Relaxed structures from a DFT study of Cl substituting for Al at the coincidence interface of NiAl(110) with Ru(0001)

They can include metastable forms and reference structures, such as a clean host or a free molecule. Learned potentials proposed many of the starting structures, and made any amorphous part.

A periodic cell (Al55ClNi56Ru60), relaxed in r2SCAN with the first 31 atoms held:
172
Lattice="0 8.0993 0 -11.4542 -4.0497 0 -1.27 0 22.9982" pbc="T T T"
Ru -9.828 -2.694 18.972
Ru -12.131 -1.323 18.952
Ru -7.493 -1.332 18.971
Ru -9.79 0.001 18.965
Ru -5.289 0.001 19.039
Ru -12.131 1.324 18.952
Ru -7.493 1.334 18.971
Ru -2.93 1.272 18.964
Ru -9.828 2.695 18.972
Ru -5.188 2.766 18.962
Ru -12.036 4.05 19.011
Ru -7.566 4.05 18.987
Ru -5.188 5.334 18.962
Ru -2.93 6.829 18.964
Ru -2.924 4.05 19.089
Al -11.429 -2.161 21.174
Al -8.602 -2.043 21.175
Ni -7.287 0.001 21.225
Ni -4.118 0.001 21.246
Ni -1.669 0.001 21.24
Al -5.777 1.871 21.181
Al -8.602 2.044 21.175
Al -11.429 2.162 21.174
Al -2.874 2.252 21.186
Ni -9.928 4.05 21.223
Ni -4.55 4.05 21.21
Ni -1.196 4.05 21.193
Al -2.874 5.849 21.186
Al -5.777 6.229 21.181
Ni -10.062 0.001 21.402
Ni -7.091 4.05 21.38
Ni -8.767 -2.049 0.23
Ni -5.888 -2.01 0.232
Al -4.444 -0.002 0.214
Ni -8.766 2.045 0.231
Ni -5.888 2.004 0.234
Ni -3.03 2.033 0.204
Ni -0.177 2.035 0.202
Al -10.221 4.047 0.197
Al -1.603 4.047 0.211
Ni -3.03 6.063 0.203
Ni -0.177 6.062 0.2
Al -10.207 -0.002 0.296
Al -7.326 -0.003 0.275
Al -1.609 -0.001 0.298
Al -7.318 4.048 0.258
Al -4.451 4.046 0.309
Ni -8.768 4.044 2.242
Al -10.199 -2.035 2.256
Al -7.325 -2.032 2.265
Ni -8.761 -0.007 2.276
Ni -5.878 -0.007 2.255
Ni -3.039 -0.004 2.276
Ni -0.165 -0.007 2.263
Al -10.197 2.023 2.255
Al -7.324 2.019 2.267
Al -4.455 2.016 2.268
Al -1.603 2.02 2.258
Ni -5.893 4.042 2.283
Ni -3.016 4.046 2.272
Ni -0.186 4.043 2.269
Al -4.456 6.072 2.263
Al -1.602 6.069 2.254
Ni -11.626 -2.036 4.288
Ni -8.763 -2.032 4.281
Al -10.2 -0.012 4.281
Al -7.316 -0.011 4.28
Al -4.461 -0.011 4.294
Al -1.595 -0.011 4.285
Ni -11.623 2.014 4.281
Ni -8.761 2.008 4.281
Ni -5.89 2.021 4.301
Ni -3.024 2.01 4.303
Al -10.186 4.039 4.277
Al -7.335 4.039 4.285
Al -4.451 4.038 4.291
Al -1.599 4.038 4.29
Ni -5.886 6.059 4.291
Ni -3.027 6.066 4.291
Al -10.197 -2.043 6.311
Al -7.33 -2.043 6.298
Ni -11.633 -0.017 6.309
Ni -8.762 -0.017 6.278
Ni -5.892 -0.012 6.314
Ni -3.016 -0.023 6.31
Al -10.191 2.012 6.306
Al -7.329 2.011 6.307
Al -4.449 2.007 6.329
Al -1.593 2.01 6.334
Ni -11.606 4.036 6.296
Ni -8.775 4.035 6.313
Ni -5.883 4.032 6.297
Ni -3.015 4.019 6.307
Al -4.449 6.059 6.328
Al -1.586 6.053 6.312
Ni -8.77 -2.07 8.336
Al -10.187 -0.019 8.272
Al -7.359 -0.023 8.293
Al -4.447 -0.017 8.332
Al -1.561 -0.011 8.285
Ni -8.765 2.023 8.342
Ni -5.891 1.981 8.339
Al -7.333 4.024 8.294
Al -4.442 4.061 8.319
Ni -5.932 6.068 8.293
Ni -2.959 6.062 8.319
Ni -11.61 -2.025 8.386
Ni -11.603 1.995 8.362
Ni -3.023 2.001 8.399
Al -10.201 4.031 8.363
Al -1.597 4.032 8.379
Ni -8.82 -0.04 10.231
Ni -5.914 3.989 10.185
Ni -6.124 -0.028 10.322
Ni -2.719 0.054 10.343
Al -10.139 -2.213 10.407
Al -7.331 -2.058 10.388
Ni -11.311 -0.033 10.387
Al -4.516 1.922 10.408
Al -7.322 1.974 10.409
Al -10.131 2.16 10.393
Al -1.587 2.26 10.419
Ni -11.76 4.036 10.363
Ni -8.636 4.02 10.374
Ni -3.228 4.028 10.406
Al -1.508 5.82 10.396
Cl -4.357 6.734 10.806
Ru -1.406 4.053 12.511
Ru -10.571 -1.274 12.642
Ru -8.192 0.009 12.605
Ru -10.575 1.277 12.638
Ru -1.374 1.284 12.649
Ru -5.95 1.367 12.606
Ru -8.288 2.728 12.633
Ru -3.642 2.708 12.637
Ru -10.5 4.05 12.556
Ru -5.966 4.054 12.628
Ru -8.291 5.37 12.63
Ru -1.374 6.812 12.636
Ru -5.98 -1.336 12.667
Ru -3.681 0.024 12.722
Ru -3.66 5.378 12.66
Ru -9.807 -2.691 14.739
Ru -12.094 -1.343 14.719
Ru -7.509 -1.346 14.734
Ru -9.769 0.004 14.726
Ru -12.098 1.353 14.716
Ru -7.502 1.356 14.743
Ru -2.914 1.365 14.748
Ru -9.809 2.695 14.737
Ru -5.209 2.718 14.726
Ru -7.507 4.052 14.718
Ru -5.214 5.389 14.746
Ru -5.238 0.016 14.763
Ru -12.068 4.052 14.779
Ru -2.926 4.051 14.757
Ru -2.917 6.748 14.753
Ru -3.708 0.005 16.847
Ru -10.538 4.05 16.845
Ru -1.397 4.054 16.818
Ru -5.97 -1.354 16.868
Ru -10.558 -1.337 16.873
Ru -8.256 0.001 16.877
Ru -10.559 1.338 16.875
Ru -1.382 1.345 16.89
Ru -5.966 1.363 16.866
Ru -8.269 2.702 16.864
Ru -3.669 2.703 16.884
Ru -5.996 4.048 16.888
Ru -8.268 5.398 16.867
Ru -3.668 5.397 16.885
Ru -1.382 6.756 16.887

A periodic cell (Al55ClNi56Ru60), relaxed in r2SCAN with the first 31 atoms held:
172
Lattice="0 8.0993 0 -11.4542 -4.0497 0 -1.27 0 22.9982" pbc="T T T"
Ru -9.828 -2.694 18.972
Ru -12.131 -1.323 18.952
Ru -7.493 -1.332 18.971
Ru -9.79 0.001 18.965
Ru -5.289 0.001 19.039
Ru -12.131 1.324 18.952
Ru -7.493 1.334 18.971
Ru -2.93 1.272 18.964
Ru -9.828 2.695 18.972
Ru -5.188 2.766 18.962
Ru -12.036 4.05 19.011
Ru -7.566 4.05 18.987
Ru -5.188 5.334 18.962
Ru -2.93 6.829 18.964
Ru -2.924 4.05 19.089
Al -11.429 -2.161 21.174
Al -8.602 -2.043 21.175
Ni -7.287 0.001 21.225
Ni -4.118 0.001 21.246
Ni -1.669 0.001 21.24
Al -5.777 1.871 21.181
Al -8.602 2.044 21.175
Al -11.429 2.162 21.174
Al -2.874 2.252 21.186
Ni -9.928 4.05 21.223
Ni -4.55 4.05 21.21
Ni -1.196 4.05 21.193
Al -2.874 5.849 21.186
Al -5.777 6.229 21.181
Ni -10.062 0.001 21.402
Ni -7.091 4.05 21.38
Ni -8.767 -2.051 0.229
Ni -5.889 -2.01 0.231
Al -4.446 -0.003 0.214
Ni -8.766 2.045 0.231
Ni -5.89 2.004 0.235
Ni -3.031 2.032 0.203
Ni -0.175 2.033 0.201
Al -10.22 4.046 0.195
Al -1.601 4.047 0.213
Ni -3.029 6.064 0.202
Ni -0.175 6.061 0.2
Al -10.205 -0.003 0.298
Al -7.327 -0.004 0.276
Al -1.608 -0.003 0.297
Al -7.317 4.046 0.256
Al -4.451 4.046 0.308
Ni -8.768 4.043 2.236
Al -10.196 -2.036 2.256
Al -7.326 -2.034 2.265
Ni -8.759 -0.008 2.284
Ni -5.882 -0.011 2.257
Ni -3.039 -0.008 2.273
Ni -0.163 -0.008 2.26
Al -10.194 2.02 2.258
Al -7.326 2.016 2.27
Al -4.458 2.012 2.266
Al -1.601 2.018 2.255
Ni -5.895 4.038 2.282
Ni -3.016 4.042 2.272
Ni -0.18 4.041 2.272
Al -4.458 6.069 2.262
Al -1.599 6.065 2.252
Ni -11.623 -2.04 4.281
Ni -8.757 -2.033 4.284
Al -10.194 -0.014 4.29
Al -7.313 -0.013 4.294
Al -4.466 -0.012 4.294
Al -1.597 -0.013 4.283
Ni -11.621 2.012 4.282
Ni -8.76 2.004 4.295
Ni -5.89 2.021 4.303
Ni -3.027 2.009 4.294
Al -10.189 4.036 4.27
Al -7.336 4.035 4.283
Al -4.45 4.036 4.287
Al -1.596 4.036 4.286
Ni -5.893 6.052 4.29
Ni -3.023 6.064 4.282
Al -10.202 -2.044 6.303
Al -7.324 -2.038 6.318
Ni -11.633 -0.017 6.306
Ni -8.755 -0.022 6.309
Ni -5.885 -0.004 6.335
Ni -3.027 -0.018 6.309
Al -10.194 2.006 6.316
Al -7.328 2.001 6.319
Al -4.45 2.004 6.325
Al -1.593 2.007 6.316
Ni -11.609 4.031 6.295
Ni -8.785 4.027 6.286
Ni -5.883 4.036 6.291
Ni -3.003 4.028 6.305
Al -4.441 6.064 6.3
Al -1.587 6.056 6.312
Ni -8.815 -2.055 8.291
Al -10.197 -0.024 8.287
Al -1.578 -0.023 8.28
Ni -8.768 2.001 8.349
Al -7.361 4.023 8.253
Al -4.421 4.019 8.282
Ni -5.813 6.056 8.273
Ni -11.636 -2.038 8.366
Al -7.338 -0.046 8.369
Al -4.432 -0.009 8.372
Ni -11.615 2.001 8.377
Ni -5.897 2.004 8.353
Ni -2.998 2.013 8.378
Al -10.205 4.03 8.361
Al -1.583 4.034 8.371
Ni -2.999 6.042 8.351
Ni -5.878 3.983 10.127
Ni -8.899 0.008 10.294
Ni -2.82 0.032 10.317
Ni -8.67 3.999 10.341
Al -10.183 -2.21 10.372
Ni -11.386 -0.01 10.378
Ni -5.88 -0.015 10.365
Al -7.316 1.92 10.42
Al -4.494 1.922 10.415
Al -10.156 2.179 10.398
Al -1.601 2.237 10.41
Ni -11.824 4.039 10.367
Ni -3.225 4.043 10.396
Al -1.577 5.856 10.4
Al -4.342 6.203 10.394
Cl -6.987 5.809 10.729
Ru -10.495 4.051 12.547
Ru -1.41 4.053 12.526
Ru -10.558 -1.271 12.62
Ru -8.21 0.041 12.649
Ru -3.723 0.005 12.621
Ru -10.579 1.278 12.636
Ru -1.369 1.285 12.642
Ru -5.951 1.362 12.628
Ru -8.279 2.727 12.63
Ru -3.632 2.71 12.638
Ru -3.643 5.379 12.639
Ru -1.375 6.822 12.633
Ru -5.952 -1.338 12.666
Ru -5.943 4.023 12.691
Ru -8.284 5.395 12.662
Ru -9.809 -2.694 14.726
Ru -12.093 -1.346 14.712
Ru -9.774 0.003 14.735
Ru -2.92 1.34 14.725
Ru -12.1 1.354 14.715
Ru -9.803 2.696 14.734
Ru -5.203 2.711 14.734
Ru -7.513 4.053 14.729
Ru -5.204 5.401 14.75
Ru -2.925 6.756 14.719
Ru -7.506 -1.341 14.762
Ru -5.225 0.012 14.752
Ru -7.499 1.359 14.755
Ru -2.924 4.047 14.778
Ru -12.062 4.05 14.773
Ru -3.705 0 16.84
Ru -10.537 4.05 16.844
Ru -1.393 4.051 16.816
Ru -10.561 -1.338 16.876
Ru -5.962 -1.35 16.872
Ru -8.259 0.005 16.883
Ru -10.562 1.34 16.876
Ru -1.385 1.345 16.881
Ru -5.96 1.359 16.87
Ru -8.269 2.705 16.869
Ru -3.669 2.696 16.88
Ru -5.994 4.051 16.891
Ru -8.273 5.398 16.872
Ru -3.665 5.403 16.882
Ru -1.387 6.757 16.88

A periodic cell (Al55ClNi56Ru60), relaxed in r2SCAN with the first 31 atoms held:
172
Lattice="0 8.0993 0 -11.4542 -4.0497 0 -1.27 0 22.9982" pbc="T T T"
Ru -9.828 -2.694 18.972
Ru -12.131 -1.323 18.952
Ru -7.493 -1.332 18.971
Ru -9.79 0.001 18.965
Ru -5.289 0.001 19.039
Ru -12.131 1.324 18.952
Ru -7.493 1.334 18.971
Ru -2.93 1.272 18.964
Ru -9.828 2.695 18.972
Ru -5.188 2.766 18.962
Ru -12.036 4.05 19.011
Ru -7.566 4.05 18.987
Ru -5.188 5.334 18.962
Ru -2.93 6.829 18.964
Ru -2.924 4.05 19.089
Al -11.429 -2.161 21.174
Al -8.602 -2.043 21.175
Ni -7.287 0.001 21.225
Ni -4.118 0.001 21.246
Ni -1.669 0.001 21.24
Al -5.777 1.871 21.181
Al -8.602 2.044 21.175
Al -11.429 2.162 21.174
Al -2.874 2.252 21.186
Ni -9.928 4.05 21.223
Ni -4.55 4.05 21.21
Ni -1.196 4.05 21.193
Al -2.874 5.849 21.186
Al -5.777 6.229 21.181
Ni -10.062 0.001 21.402
Ni -7.091 4.05 21.38
Ni -8.77 -2.047 0.23
Ni -5.888 -2.005 0.234
Al -4.444 0.001 0.213
Ni -8.768 2.048 0.232
Ni -5.889 2.008 0.233
Ni -3.029 2.036 0.201
Ni -0.176 2.038 0.2
Al -10.222 4.05 0.196
Al -1.602 4.051 0.221
Ni -3.027 6.069 0.203
Ni -0.179 6.067 0.2
Al -10.209 0.003 0.299
Al -7.329 0.001 0.275
Al -1.608 0.003 0.298
Al -7.317 4.052 0.256
Al -4.447 4.052 0.311
Ni -8.769 4.051 2.236
Al -10.197 -2.026 2.256
Al -7.327 -2.023 2.265
Ni -8.763 0.005 2.284
Ni -5.883 0.001 2.252
Ni -3.035 0.004 2.272
Ni -0.168 0.003 2.263
Al -10.2 2.031 2.26
Al -7.326 2.028 2.265
Al -4.458 2.024 2.261
Al -1.6 2.029 2.261
Ni -5.892 4.054 2.282
Ni -3.019 4.052 2.289
Ni -0.181 4.052 2.286
Al -4.454 6.08 2.265
Al -1.601 6.075 2.261
Ni -11.613 -2.022 4.288
Ni -8.758 -2.017 4.287
Al -10.193 0.001 4.297
Al -7.315 0.002 4.285
Al -4.474 -0.001 4.28
Al -1.597 -0.001 4.292
Ni -11.623 2.018 4.297
Ni -8.759 2.02 4.289
Ni -5.891 2.033 4.294
Ni -3.039 2.026 4.291
Al -10.179 4.049 4.266
Al -7.334 4.052 4.278
Al -4.455 4.052 4.298
Al -1.6 4.054 4.299
Ni -5.892 6.069 4.293
Ni -3.028 6.07 4.301
Ni -3.087 0 6.234
Ni -11.555 4.049 6.227
Al -10.188 -2.025 6.327
Al -7.326 -2.02 6.314
Ni -11.634 0.001 6.313
Ni -8.743 0.002 6.297
Ni -5.895 0.002 6.327
Al -10.192 2.03 6.329
Al -7.325 2.025 6.314
Al -4.457 2.024 6.334
Al -1.596 2.034 6.294
Ni -8.757 4.051 6.297
Ni -5.899 4.051 6.29
Ni -3.014 4.051 6.322
Al -4.454 6.081 6.333
Al -1.595 6.095 6.355
Al -10.168 0.005 8.279
Al -7.338 0.002 8.346
Al -7.331 4.052 8.292
Al -4.48 4.054 8.298
Ni -8.743 -2.039 8.37
Ni -11.562 -1.941 8.408
Al -4.482 -0.002 8.366
Ni -11.548 1.961 8.408
Ni -8.742 2.039 8.37
Ni -5.907 2.005 8.361
Ni -3.071 2.12 8.415
Al -10.146 4.046 8.353
Al -1.586 4.078 8.381
Ni -3.087 6.001 8.407
Ni -5.906 6.096 8.361
Cl -1.58 0.263 8.588
Ni -5.916 4.072 10.184
Ni -8.839 0.016 10.257
Al -10.12 -2.193 10.422
Al -7.305 -1.953 10.432
Ni -11.317 0.013 10.394
Ni -5.953 0.012 10.371
Ni -2.858 0.017 10.355
Al -4.518 1.945 10.439
Al -7.301 1.981 10.432
Al -10.132 2.219 10.421
Ni -11.794 4.059 10.408
Ni -8.578 4.059 10.383
Ni -3.299 4.063 10.409
Al -4.501 6.192 10.437
Al -1.598 2.384 10.513
Al -1.604 5.797 10.453
Ru -10.499 4.052 12.525
Ru -1.407 4.068 12.547
Ru -10.572 -1.27 12.647
Ru -5.949 -1.347 12.631
Ru -8.188 0.003 12.608
Ru -3.722 0.001 12.609
Ru -10.57 1.281 12.646
Ru -5.95 1.356 12.635
Ru -8.281 2.734 12.638
Ru -5.958 4.052 12.632
Ru -8.282 5.374 12.637
Ru -1.375 1.286 12.655
Ru -3.636 2.717 12.651
Ru -3.64 5.39 12.652
Ru -1.374 6.816 12.654
Ru -9.801 -2.691 14.74
Ru -12.093 -1.35 14.728
Ru -7.505 -1.35 14.743
Ru -9.769 0.004 14.726
Ru -2.925 1.343 14.727
Ru -12.092 1.36 14.729
Ru -7.504 1.356 14.745
Ru -9.801 2.699 14.743
Ru -5.207 2.713 14.732
Ru -7.503 4.055 14.718
Ru -5.209 5.393 14.733
Ru -2.924 6.763 14.724
Ru -5.238 0.004 14.759
Ru -12.064 4.051 14.784
Ru -2.926 4.051 14.778
Ru -3.709 0.001 16.837
Ru -10.536 4.052 16.845
Ru -1.395 4.053 16.819
Ru -5.965 -1.357 16.864
Ru -10.558 -1.338 16.877
Ru -8.256 0 16.878
Ru -10.558 1.34 16.878
Ru -1.388 1.344 16.885
Ru -5.964 1.36 16.864
Ru -8.267 2.704 16.866
Ru -3.671 2.697 16.881
Ru -5.993 4.05 16.886
Ru -8.267 5.398 16.868
Ru -3.67 5.405 16.879
Ru -1.389 6.758 16.885

A periodic cell (Al55ClNi56Ru60), relaxed in r2SCAN with the first 31 atoms held:
172
Lattice="0 8.0993 0 -11.4542 -4.0497 0 -1.27 0 22.9982" pbc="T T T"
Ru -9.828 -2.694 18.972
Ru -12.131 -1.323 18.952
Ru -7.493 -1.332 18.971
Ru -9.79 0.001 18.965
Ru -5.289 0.001 19.039
Ru -12.131 1.324 18.952
Ru -7.493 1.334 18.971
Ru -2.93 1.272 18.964
Ru -9.828 2.695 18.972
Ru -5.188 2.766 18.962
Ru -12.036 4.05 19.011
Ru -7.566 4.05 18.987
Ru -5.188 5.334 18.962
Ru -2.93 6.829 18.964
Ru -2.924 4.05 19.089
Al -11.429 -2.161 21.174
Al -8.602 -2.043 21.175
Ni -7.287 0.001 21.225
Ni -4.118 0.001 21.246
Ni -1.669 0.001 21.24
Al -5.777 1.871 21.181
Al -8.602 2.044 21.175
Al -11.429 2.162 21.174
Al -2.874 2.252 21.186
Ni -9.928 4.05 21.223
Ni -4.55 4.05 21.21
Ni -1.196 4.05 21.193
Al -2.874 5.849 21.186
Al -5.777 6.229 21.181
Ni -10.062 0.001 21.402
Ni -7.091 4.05 21.38
Ni -8.779 -2.048 0.23
Ni -5.898 -2.006 0.233
Al -4.452 0 0.213
Ni -8.778 2.047 0.231
Ni -5.899 2.006 0.234
Ni -3.038 2.036 0.202
Ni -0.183 2.036 0.199
Al -10.231 4.048 0.203
Al -1.61 4.049 0.214
Ni -3.036 6.065 0.205
Ni -0.183 6.062 0.2
Al -10.215 0 0.297
Al -7.337 -0.001 0.275
Al -1.615 0 0.301
Al -4.46 4.05 0.309
Al -7.328 4.05 0.259
Al -10.215 -2.031 2.262
Al -7.342 -2.026 2.263
Ni -8.782 -0.003 2.281
Ni -5.897 0.001 2.253
Ni -3.053 -0.002 2.276
Ni -0.184 -0.002 2.279
Al -10.215 2.028 2.263
Al -7.346 2.024 2.267
Al -4.473 2.02 2.264
Al -1.618 2.025 2.255
Ni -8.785 4.048 2.252
Ni -5.913 4.047 2.283
Ni -3.034 4.049 2.273
Ni -0.197 4.048 2.271
Al -4.473 6.077 2.264
Al -1.615 6.072 2.26
Ni -11.656 -2.032 4.289
Ni -8.773 -2.024 4.284
Al -10.219 0 4.296
Al -7.332 0 4.277
Al -4.491 -0.002 4.289
Al -1.624 -0.002 4.295
Ni -11.645 2.032 4.298
Ni -8.784 2.025 4.295
Ni -5.917 2.031 4.295
Ni -3.053 2.02 4.294
Al -10.21 4.045 4.287
Al -7.361 4.047 4.29
Al -4.481 4.048 4.285
Al -1.629 4.049 4.28
Ni -5.919 6.065 4.292
Ni -3.053 6.075 4.297
Ni -11.712 0 6.237
Ni -8.727 0 6.23
Al -10.219 -2.039 6.288
Al -7.358 -2.027 6.328
Ni -5.916 -0.004 6.328
Ni -3.076 -0.006 6.302
Al -7.361 2.018 6.328
Al -4.489 2.017 6.32
Al -1.63 2.022 6.332
Ni -11.636 4.048 6.31
Ni -8.805 4.047 6.315
Ni -5.917 4.044 6.289
Ni -3.061 4.047 6.302
Al -4.491 6.073 6.32
Al -1.626 6.068 6.333
Al -10.221 2.005 6.352
Al -7.333 0.001 8.35
Al -1.653 -0.011 8.281
Al -7.344 4.039 8.29
Al -4.495 4.043 8.298
Ni -11.723 -2.109 8.412
Ni -8.745 -2.125 8.408
Al -4.477 -0.005 8.366
Ni -5.912 2 8.361
Ni -3.076 2.037 8.383
Ni -11.726 2.079 8.405
Ni -8.739 2.092 8.398
Al -10.239 4.021 8.379
Al -1.679 4.053 8.361
Ni -5.915 6.091 8.362
Ni -3.082 6.055 8.382
Cl -10.228 -0.283 8.57
Ni -5.928 4.017 10.184
Ni -8.932 -0.016 10.319
Ni -2.95 -0.024 10.292
Al -7.317 -1.964 10.442
Ni -11.449 -0.009 10.411
Ni -5.921 -0.015 10.37
Al -7.339 1.918 10.438
Al -4.532 1.935 10.432
Al -1.693 2.217 10.425
Ni -11.952 4.042 10.39
Ni -8.559 4.035 10.388
Ni -3.288 4.04 10.402
Al -1.678 5.856 10.419
Al -4.541 6.128 10.431
Al -10.22 -2.369 10.518
Al -10.217 2.288 10.451
Ru -1.387 4.056 12.509
Ru -5.938 -1.346 12.634
Ru -8.17 0.01 12.607
Ru -3.709 0.012 12.623
Ru -5.936 1.354 12.631
Ru -8.262 2.739 12.643
Ru -3.615 2.712 12.643
Ru -10.497 4.04 12.558
Ru -5.937 4.064 12.628
Ru -8.263 5.369 12.644
Ru -3.614 5.395 12.646
Ru -1.351 6.813 12.645
Ru -10.548 -1.268 12.652
Ru -10.547 1.283 12.651
Ru -1.348 1.292 12.653
Ru -9.793 -2.689 14.741
Ru -7.489 -1.35 14.747
Ru -12.084 -1.344 14.72
Ru -9.753 0.003 14.74
Ru -2.911 1.346 14.726
Ru -12.084 1.351 14.718
Ru -7.486 1.358 14.75
Ru -9.792 2.692 14.742
Ru -5.195 2.716 14.728
Ru -7.491 4.054 14.716
Ru -5.194 5.395 14.734
Ru -2.912 6.762 14.724
Ru -5.218 0.005 14.754
Ru -12.057 4.051 14.787
Ru -2.921 4.052 14.777
Ru -3.7 0.002 16.84
Ru -10.53 4.05 16.846
Ru -1.389 4.052 16.815
Ru -5.958 -1.355 16.864
Ru -10.553 -1.338 16.876
Ru -8.247 0.001 16.878
Ru -10.554 1.339 16.878
Ru -1.381 1.346 16.885
Ru -5.956 1.36 16.864
Ru -8.26 2.703 16.868
Ru -3.664 2.699 16.88
Ru -5.987 4.051 16.886
Ru -8.261 5.398 16.869
Ru -3.662 5.405 16.881
Ru -1.382 6.756 16.883

A periodic cell (Al55ClNi56Ru60), relaxed in r2SCAN with the first 31 atoms held:
172
Lattice="0 8.0993 0 -11.4542 -4.0497 0 -1.27 0 22.9982" pbc="T T T"
Ru -9.828 -2.694 18.972
Ru -12.131 -1.323 18.952
Ru -7.493 -1.332 18.971
Ru -9.79 0.001 18.965
Ru -5.289 0.001 19.039
Ru -12.131 1.324 18.952
Ru -7.493 1.334 18.971
Ru -2.93 1.272 18.964
Ru -9.828 2.695 18.972
Ru -5.188 2.766 18.962
Ru -12.036 4.05 19.011
Ru -7.566 4.05 18.987
Ru -5.188 5.334 18.962
Ru -2.93 6.829 18.964
Ru -2.924 4.05 19.089
Al -11.429 -2.161 21.174
Al -8.602 -2.043 21.175
Ni -7.287 0.001 21.225
Ni -4.118 0.001 21.246
Ni -1.669 0.001 21.24
Al -5.777 1.871 21.181
Al -8.602 2.044 21.175
Al -11.429 2.162 21.174
Al -2.874 2.252 21.186
Ni -9.928 4.05 21.223
Ni -4.55 4.05 21.21
Ni -1.196 4.05 21.193
Al -2.874 5.849 21.186
Al -5.777 6.229 21.181
Ni -10.062 0.001 21.402
Ni -7.091 4.05 21.38
Ni -8.77 -2.013 0.231
Ni -5.891 -1.97 0.232
Al -4.443 0.032 0.212
Ni -5.882 2.043 0.234
Ni -8.763 2.082 0.23
Ni -3.034 2.068 0.204
Ni -0.166 2.07 0.203
Al -10.218 4.08 0.195
Al -1.599 4.079 0.216
Ni -3.018 6.102 0.203
Ni -0.182 6.1 0.2
Al -10.206 0.046 0.298
Al -7.327 0.04 0.274
Al -1.605 0.049 0.297
Al -7.315 4.088 0.256
Al -4.445 4.096 0.31
Ni -8.765 4.127 2.237
Al -10.192 -1.948 2.26
Al -7.327 -1.946 2.262
Ni -8.759 0.085 2.282
Ni -5.879 0.079 2.251
Ni -3.033 0.087 2.269
Ni -0.158 0.085 2.261
Al -10.195 2.108 2.257
Al -7.319 2.104 2.264
Al -4.453 2.103 2.265
Al -1.595 2.108 2.258
Ni -5.89 4.136 2.281
Ni -3.009 4.135 2.283
Ni -0.178 4.134 2.28
Al -4.449 6.157 2.26
Al -1.595 6.154 2.26
Ni -11.611 -1.915 4.291
Ni -8.751 -1.905 4.287
Ni -5.89 -1.92 4.277
Al -10.188 0.113 4.298
Al -7.31 0.113 4.287
Al -4.467 0.111 4.281
Al -1.589 0.112 4.281
Ni -11.614 2.139 4.291
Ni -8.75 2.132 4.279
Ni -5.886 2.142 4.292
Ni -3.023 2.132 4.295
Al -10.172 4.161 4.274
Al -7.328 4.161 4.282
Al -4.447 4.162 4.294
Al -1.59 4.163 4.303
Ni -3.019 6.189 4.292
Ni -11.585 -3.904 6.277
Al -10.176 -1.878 6.319
Al -7.31 -1.879 6.308
Ni -11.618 0.136 6.329
Ni -8.737 0.142 6.308
Ni -5.883 0.143 6.329
Ni -3.04 0.141 6.277
Al -10.169 2.168 6.309
Al -7.32 2.169 6.31
Al -4.45 2.171 6.32
Al -1.586 2.183 6.313
Ni -8.749 4.195 6.309
Ni -5.886 4.191 6.3
Ni -3.012 4.184 6.331
Al -4.463 6.216 6.299
Al -1.582 6.216 6.325
Al -1.585 0.234 8.204
Ni -8.721 -1.849 8.343
Al -10.18 0.178 8.301
Al -7.32 0.183 8.346
Al -4.446 0.196 8.349
Ni -11.54 2.215 8.31
Ni -5.893 2.198 8.34
Al -10.155 4.237 8.342
Al -7.31 4.232 8.306
Al -4.444 4.233 8.32
Ni -3.088 6.254 8.273
Ni -11.602 -1.826 8.372
Ni -5.877 -1.818 8.359
Ni -8.736 2.22 8.365
Ni -3.018 2.238 8.373
Al -1.579 4.242 8.405
Ni -11.709 -3.758 10.235
Ni -2.911 0.351 10.232
Ni -5.881 4.329 10.214
Ni -8.824 0.228 10.26
Al -10.091 -1.992 10.373
Al -7.332 -1.771 10.428
Ni -11.341 0.12 10.418
Ni -5.91 0.16 10.357
Al -7.244 2.174 10.413
Al -4.533 2.165 10.403
Al -10.09 2.35 10.441
Al -1.575 2.421 10.437
Ni -8.592 4.206 10.367
Ni -3.227 4.193 10.425
Al -4.46 6.356 10.438
Cl -1.56 6.556 10.384
Ru -10.511 4.06 12.536
Ru -5.952 -1.361 12.609
Ru -8.205 -0.017 12.617
Ru -3.716 -0.03 12.612
Ru -10.567 1.282 12.642
Ru -1.382 1.277 12.638
Ru -5.958 1.353 12.631
Ru -8.291 2.725 12.624
Ru -3.623 2.701 12.648
Ru -5.97 4.002 12.64
Ru -1.401 4.031 12.594
Ru -8.283 5.374 12.633
Ru -10.589 -1.28 12.655
Ru -3.678 5.372 12.666
Ru -1.381 6.726 12.704
Ru -9.807 -2.701 14.733
Ru -12.105 -1.37 14.728
Ru -7.503 -1.358 14.745
Ru -9.772 -0.008 14.736
Ru -5.233 -0.009 14.743
Ru -12.085 1.332 14.743
Ru -7.51 1.345 14.732
Ru -2.927 1.324 14.73
Ru -9.806 2.689 14.743
Ru -5.207 2.695 14.74
Ru -7.514 4.046 14.717
Ru -5.223 5.377 14.734
Ru -2.94 6.744 14.733
Ru -12.07 4.043 14.75
Ru -2.93 4.043 14.785
Ru -3.711 -0.007 16.838
Ru -10.543 4.046 16.839
Ru -1.396 4.043 16.827
Ru -5.968 -1.36 16.861
Ru -10.561 -1.347 16.874
Ru -8.255 -0.007 16.879
Ru -10.557 1.336 16.876
Ru -1.387 1.331 16.886
Ru -5.967 1.35 16.863
Ru -8.269 2.698 16.863
Ru -3.672 2.688 16.883
Ru -5.996 4.042 16.884
Ru -8.269 5.393 16.867
Ru -3.674 5.397 16.883
Ru -1.39 6.751 16.885
